Relaxed structures from a DFT study of MoF5 adsorbed on Mo(110)

They can include metastable forms and reference structures, such as a clean host or a free molecule. Learned potentials proposed many of the starting structures, and made any amorphous part.

A slab (F5Mo65, net moment 0.6 μB), relaxed in rev-vdW-DF2 with the first 32 atoms held:
70
Lattice="10.9074 0 0 -3.6358 10.2836 0 0 0 25" pbc="T T F"
Mo 0 0 6
Mo 2.727 0 6
Mo 5.454 0 6
Mo 8.181 0 6
Mo -0.909 2.571 6
Mo 1.818 2.571 6
Mo 4.545 2.571 6
Mo 7.272 2.571 6
Mo -1.818 5.142 6
Mo 0.909 5.142 6
Mo 3.636 5.142 6
Mo 6.363 5.142 6
Mo -2.727 7.713 6
Mo 0 7.713 6
Mo 2.727 7.713 6
Mo 5.454 7.713 6
Mo 0.909 1.285 8.226
Mo 3.636 1.285 8.226
Mo 6.363 1.285 8.226
Mo 9.089 1.285 8.226
Mo 0 3.856 8.226
Mo 2.727 3.856 8.226
Mo 5.454 3.856 8.226
Mo 8.181 3.856 8.226
Mo -0.909 6.427 8.226
Mo 1.818 6.427 8.226
Mo 4.545 6.427 8.226
Mo 7.272 6.427 8.226
Mo -1.818 8.998 8.226
Mo 0.909 8.998 8.226
Mo 3.636 8.998 8.226
Mo 6.363 8.998 8.226
Mo 2.75 0.032 10.447
Mo 6.34 5.11 10.447
Mo -2.727 7.713 10.44
Mo -0.909 2.571 10.456
Mo 1.806 2.584 10.462
Mo 4.545 2.571 10.475
Mo 7.284 2.558 10.462
Mo 3.619 5.149 10.462
Mo 0.883 5.16 10.474
Mo 9.065 5.156 10.476
Mo -0.022 7.731 10.476
Mo 2.727 7.713 10.457
Mo 5.476 7.694 10.476
Mo -3.611 10.269 10.476
Mo 1.835 10.277 10.462
Mo 4.57 10.266 10.474
Mo 0.897 1.349 12.586
Mo 3.655 1.313 12.564
Mo 6.378 1.275 12.599
Mo 9.096 1.28 12.591
Mo 5.434 3.829 12.564
Mo 8.193 3.793 12.586
Mo -0.007 3.862 12.591
Mo 2.712 3.867 12.599
Mo 1.81 6.431 12.591
Mo 4.481 6.418 12.586
Mo 0.973 9.008 12.586
Mo 3.643 8.994 12.591
Mo 7.21 6.341 12.666
Mo -0.956 6.46 12.717
Mo 6.41 8.965 12.716
Mo -1.757 9.085 12.666
Mo -2.727 7.714 14.709
F 7.009 6.062 14.783
F -1.063 6.536 14.84
F 6.516 8.891 14.84
F -1.554 9.365 14.782
F -2.727 7.715 16.623

A slab (F5Mo65), relaxed in rev-vdW-DF2 with the first 32 atoms held:
70
Lattice="10.9074 0 0 -3.6358 10.2836 0 0 0 25" pbc="T T F"
Mo 0 0 6
Mo 2.727 0 6
Mo 5.454 0 6
Mo 8.181 0 6
Mo -0.909 2.571 6
Mo 1.818 2.571 6
Mo 4.545 2.571 6
Mo 7.272 2.571 6
Mo -1.818 5.142 6
Mo 0.909 5.142 6
Mo 3.636 5.142 6
Mo 6.363 5.142 6
Mo -2.727 7.713 6
Mo 0 7.713 6
Mo 2.727 7.713 6
Mo 5.454 7.713 6
Mo 0.909 1.285 8.226
Mo 3.636 1.285 8.226
Mo 6.363 1.285 8.226
Mo 9.089 1.285 8.226
Mo 0 3.856 8.226
Mo 2.727 3.856 8.226
Mo 5.454 3.856 8.226
Mo 8.181 3.856 8.226
Mo -0.909 6.427 8.226
Mo 1.818 6.427 8.226
Mo 4.545 6.427 8.226
Mo 7.272 6.427 8.226
Mo -1.818 8.998 8.226
Mo 0.909 8.998 8.226
Mo 3.636 8.998 8.226
Mo 6.363 8.998 8.226
Mo 1.783 2.533 10.427
Mo -0.898 10.277 10.449
Mo 8.166 0.01 10.456
Mo 4.536 2.573 10.466
Mo 7.252 2.581 10.471
Mo 9.99 2.578 10.484
Mo 0.911 5.145 10.464
Mo 6.343 5.149 10.472
Mo 9.086 5.144 10.457
Mo 3.64 5.152 10.461
Mo -2.719 7.713 10.459
Mo 0.02 7.7 10.471
Mo 2.741 7.7 10.477
Mo 5.463 7.731 10.455
Mo 1.817 10.278 10.457
Mo 7.26 10.28 10.486
Mo 0.99 1.234 12.611
Mo 3.616 1.279 12.589
Mo 6.393 1.289 12.595
Mo 9.037 1.313 12.64
Mo -0.061 3.875 12.615
Mo 2.72 3.856 12.568
Mo 8.095 3.913 12.6
Mo -0.893 6.385 12.593
Mo 7.307 6.438 12.592
Mo 4.587 6.505 12.646
Mo -1.832 9.011 12.598
Mo 0.92 8.988 12.588
Mo 3.629 9.043 12.594
Mo 6.377 9.005 12.571
Mo 5.457 3.841 12.74
Mo 1.792 6.442 12.741
F -0.275 2.115 14.091
Mo 3.433 4.872 14.72
F 4.611 6.515 14.759
F 5.188 3.901 14.914
F 1.945 6.223 14.91
F 2.496 3.59 15.727

A slab (F5Mo65), relaxed in rev-vdW-DF2 with the first 32 atoms held:
70
Lattice="10.9074 0 0 -3.6358 10.2836 0 0 0 25" pbc="T T F"
Mo 0 0 6
Mo 2.727 0 6
Mo 5.454 0 6
Mo 8.181 0 6
Mo -0.909 2.571 6
Mo 1.818 2.571 6
Mo 4.545 2.571 6
Mo 7.272 2.571 6
Mo -1.818 5.142 6
Mo 0.909 5.142 6
Mo 3.636 5.142 6
Mo 6.363 5.142 6
Mo -2.727 7.713 6
Mo 0 7.713 6
Mo 2.727 7.713 6
Mo 5.454 7.713 6
Mo 0.909 1.285 8.226
Mo 3.636 1.285 8.226
Mo 6.363 1.285 8.226
Mo 9.089 1.285 8.226
Mo 0 3.856 8.226
Mo 2.727 3.856 8.226
Mo 5.454 3.856 8.226
Mo 8.181 3.856 8.226
Mo -0.909 6.427 8.226
Mo 1.818 6.427 8.226
Mo 4.545 6.427 8.226
Mo 7.272 6.427 8.226
Mo -1.818 8.998 8.226
Mo 0.909 8.998 8.226
Mo 3.636 8.998 8.226
Mo 6.363 8.998 8.226
Mo 0.925 5.134 10.445
Mo -1.796 5.184 10.448
Mo 1.791 10.251 10.439
Mo 2.707 0.014 10.457
Mo 8.158 0.017 10.475
Mo 10.888 0.019 10.466
Mo 1.819 2.573 10.453
Mo 4.565 2.554 10.481
Mo 7.269 2.57 10.451
Mo 9.978 2.588 10.48
Mo 3.659 5.125 10.468
Mo 6.376 5.13 10.48
Mo -0.005 7.716 10.486
Mo 2.735 7.7 10.457
Mo 5.451 7.712 10.453
Mo 8.169 7.727 10.48
Mo 0.905 1.261 12.595
Mo 3.579 1.269 12.59
Mo 0.044 3.871 12.585
Mo 2.738 3.853 12.581
Mo 8.233 3.935 12.646
Mo -0.813 6.387 12.596
Mo 1.811 6.428 12.599
Mo 4.591 6.415 12.597
Mo 7.216 6.522 12.609
Mo 3.642 8.943 12.588
Mo -1.865 9.041 12.634
Mo 0.911 8.987 12.557
Mo 6.284 9.061 12.594
Mo 6.289 1.198 12.667
Mo 9.078 1.298 12.72
Mo 5.453 3.851 12.719
F -2.088 7.237 14.087
Mo 7.274 2.587 14.62
F 6.137 0.946 14.841
F 8.396 4.244 14.807
F 8.903 1.451 14.911
F 5.642 3.724 14.903

A slab (F5Mo65), relaxed in rev-vdW-DF2 with the first 32 atoms held:
70
Lattice="10.9074 0 0 -3.6358 10.2836 0 0 0 25" pbc="T T F"
Mo 0 0 6
Mo 2.727 0 6
Mo 5.454 0 6
Mo 8.181 0 6
Mo -0.909 2.571 6
Mo 1.818 2.571 6
Mo 4.545 2.571 6
Mo 7.272 2.571 6
Mo -1.818 5.142 6
Mo 0.909 5.142 6
Mo 3.636 5.142 6
Mo 6.363 5.142 6
Mo -2.727 7.713 6
Mo 0 7.713 6
Mo 2.727 7.713 6
Mo 5.454 7.713 6
Mo 0.909 1.285 8.226
Mo 3.636 1.285 8.226
Mo 6.363 1.285 8.226
Mo 9.089 1.285 8.226
Mo 0 3.856 8.226
Mo 2.727 3.856 8.226
Mo 5.454 3.856 8.226
Mo 8.181 3.856 8.226
Mo -0.909 6.427 8.226
Mo 1.818 6.427 8.226
Mo 4.545 6.427 8.226
Mo 7.272 6.427 8.226
Mo -1.818 8.998 8.226
Mo 0.909 8.998 8.226
Mo 3.636 8.998 8.226
Mo 6.363 8.998 8.226
Mo 1.783 2.534 10.427
Mo -0.899 10.277 10.449
Mo 8.166 0.01 10.456
Mo 4.536 2.573 10.466
Mo 7.251 2.581 10.47
Mo 9.989 2.578 10.484
Mo 0.911 5.145 10.464
Mo 6.344 5.149 10.472
Mo 9.086 5.144 10.457
Mo 3.64 5.152 10.461
Mo -2.719 7.713 10.458
Mo 0.02 7.7 10.471
Mo 2.741 7.7 10.477
Mo 5.463 7.731 10.455
Mo 1.816 10.278 10.457
Mo 7.261 10.281 10.486
Mo 0.991 1.233 12.611
Mo 3.615 1.281 12.59
Mo 6.393 1.289 12.595
Mo 9.037 1.313 12.639
Mo -0.062 3.874 12.615
Mo 2.719 3.856 12.568
Mo 8.095 3.912 12.6
Mo -0.895 6.384 12.593
Mo 7.308 6.438 12.592
Mo 4.586 6.504 12.645
Mo -1.831 9.011 12.598
Mo 0.919 8.99 12.587
Mo 3.629 9.044 12.594
Mo 6.378 9.003 12.573
Mo 5.458 3.841 12.74
Mo 1.792 6.443 12.74
F -0.272 2.116 14.09
Mo 3.427 4.875 14.72
F 4.606 6.516 14.758
F 5.183 3.903 14.914
F 1.939 6.226 14.909
F 2.489 3.595 15.73

A slab (F5Mo65), relaxed in rev-vdW-DF2 with the first 32 atoms held:
70
Lattice="10.9074 0 0 -3.6358 10.2836 0 0 0 25" pbc="T T F"
Mo 0 0 6
Mo 2.727 0 6
Mo 5.454 0 6
Mo 8.181 0 6
Mo -0.909 2.571 6
Mo 1.818 2.571 6
Mo 4.545 2.571 6
Mo 7.272 2.571 6
Mo -1.818 5.142 6
Mo 0.909 5.142 6
Mo 3.636 5.142 6
Mo 6.363 5.142 6
Mo -2.727 7.713 6
Mo 0 7.713 6
Mo 2.727 7.713 6
Mo 5.454 7.713 6
Mo 0.909 1.285 8.226
Mo 3.636 1.285 8.226
Mo 6.363 1.285 8.226
Mo 9.089 1.285 8.226
Mo 0 3.856 8.226
Mo 2.727 3.856 8.226
Mo 5.454 3.856 8.226
Mo 8.181 3.856 8.226
Mo -0.909 6.427 8.226
Mo 1.818 6.427 8.226
Mo 4.545 6.427 8.226
Mo 7.272 6.427 8.226
Mo -1.818 8.998 8.226
Mo 0.909 8.998 8.226
Mo 3.636 8.998 8.226
Mo 6.363 8.998 8.226
Mo 7.269 2.567 10.448
Mo 0.928 5.147 10.436
Mo -1.769 5.156 10.446
Mo 1.792 10.248 10.434
Mo 2.71 0.009 10.457
Mo 8.157 0.013 10.482
Mo 10.883 0.017 10.474
Mo 1.79 2.591 10.472
Mo 4.563 2.554 10.474
Mo 9.972 2.592 10.482
Mo 3.661 5.124 10.468
Mo 6.392 5.122 10.48
Mo -0.001 7.717 10.47
Mo 2.739 7.703 10.462
Mo 5.455 7.71 10.459
Mo 8.172 7.722 10.461
Mo 0.89 1.269 12.57
Mo 3.585 1.267 12.578
Mo 2.752 3.857 12.572
Mo -0.877 6.446 12.55
Mo 1.847 6.434 12.573
Mo 4.567 6.417 12.594
Mo 7.26 6.485 12.585
Mo 3.65 8.939 12.588
Mo -1.833 9.003 12.601
Mo 0.883 8.982 12.561
Mo 6.35 9.001 12.598
Mo 6.281 1.18 12.66
Mo 9.059 1.274 12.705
Mo 5.46 3.843 12.701
Mo 8.259 3.948 12.657
Mo 0.056 3.882 12.797
Mo 7.264 2.577 14.61
F 0.184 3.718 14.694
F 6.146 0.924 14.829
F 8.317 4.27 14.805
F 8.885 1.427 14.886
F 5.627 3.708 14.883
